Relaxed point defects in CoKO2 (I-42d)

Each is one defect in a periodic cell, named by the atoms that it adds and removes. Nearby atoms may have rearranged, and its site needn't be the most stable one. Unless it was free, the lattice is the bulk crystal's, which may come from another functional.

One O vacancy (Co16K16O31), relaxed in r2SCAN+U:
63
Lattice="5.7851 5.7851 -7.0616 5.7851 5.7851 7.0616 5.7851 -5.7851 7.0616" pbc="T T T"
O 7.196 3.628 -4.397
O 7.891 7.232 -2.691
K 5.817 2.923 -1.786
Co 8.673 5.802 -1.783
O 10.123 6.595 -0.973
O 4.436 0.798 -0.945
O 10.141 0.752 -0.876
O 7.236 5.066 -0.886
K 2.931 2.915 -0.056
Co 5.815 0.014 -0.008
K 8.667 2.871 -0.037
Co 5.78 5.776 0.004
Co 11.524 5.808 -0.022
O 10.686 4.365 0.73
O 6.568 1.447 0.882
O 5.062 4.324 0.899
O 12.278 7.232 0.882
O 10.686 10.1 1.038
K 2.93 -0.025 1.826
K 8.665 0.02 1.803
Co 5.814 2.879 1.775
K 8.652 5.788 1.767
Co 11.524 8.656 1.788
Co 11.488 3.178 1.911
O 13.217 3.425 2.321
O 10.139 2.139 2.64
O 7.235 -2.175 2.655
O 4.434 2.093 2.709
O 7.229 3.652 2.697
O 10.122 7.868 2.736
K 11.515 -0.019 3.547
Co 2.945 2.853 3.529
Co 8.703 2.892 3.509
Co 14.442 8.678 3.518
K 5.816 -0.031 3.553
K 11.6 5.821 3.624
Co 8.673 8.658 3.55
O 3.616 -1.424 4.365
O 7.956 1.449 4.415
O 13.741 7.226 4.411
O 9.401 -1.472 4.465
O 9.411 4.344 4.451
O 7.891 7.226 4.455
K 5.816 2.857 5.204
K 5.732 -2.874 5.281
Co 8.657 -0.003 5.311
Co 8.731 5.822 5.299
Co 14.489 5.783 5.319
K 11.538 2.862 5.366
O 13.016 5.025 6.135
O 7.197 -0.737 6.166
O 10.101 0.726 6.215
O 7.434 5.254 6.51
Co 5.704 5.5 6.918
K 8.661 2.903 7.092
K 14.439 2.888 7.062
O 12.299 1.447 7.944
O 10.848 4.355 7.931
K 8.659 -0.011 8.797
Co 11.565 2.902 8.824
O 10.1 2.166 9.672
K 11.536 0.03 10.523
O 9.411 -1.455 11.44
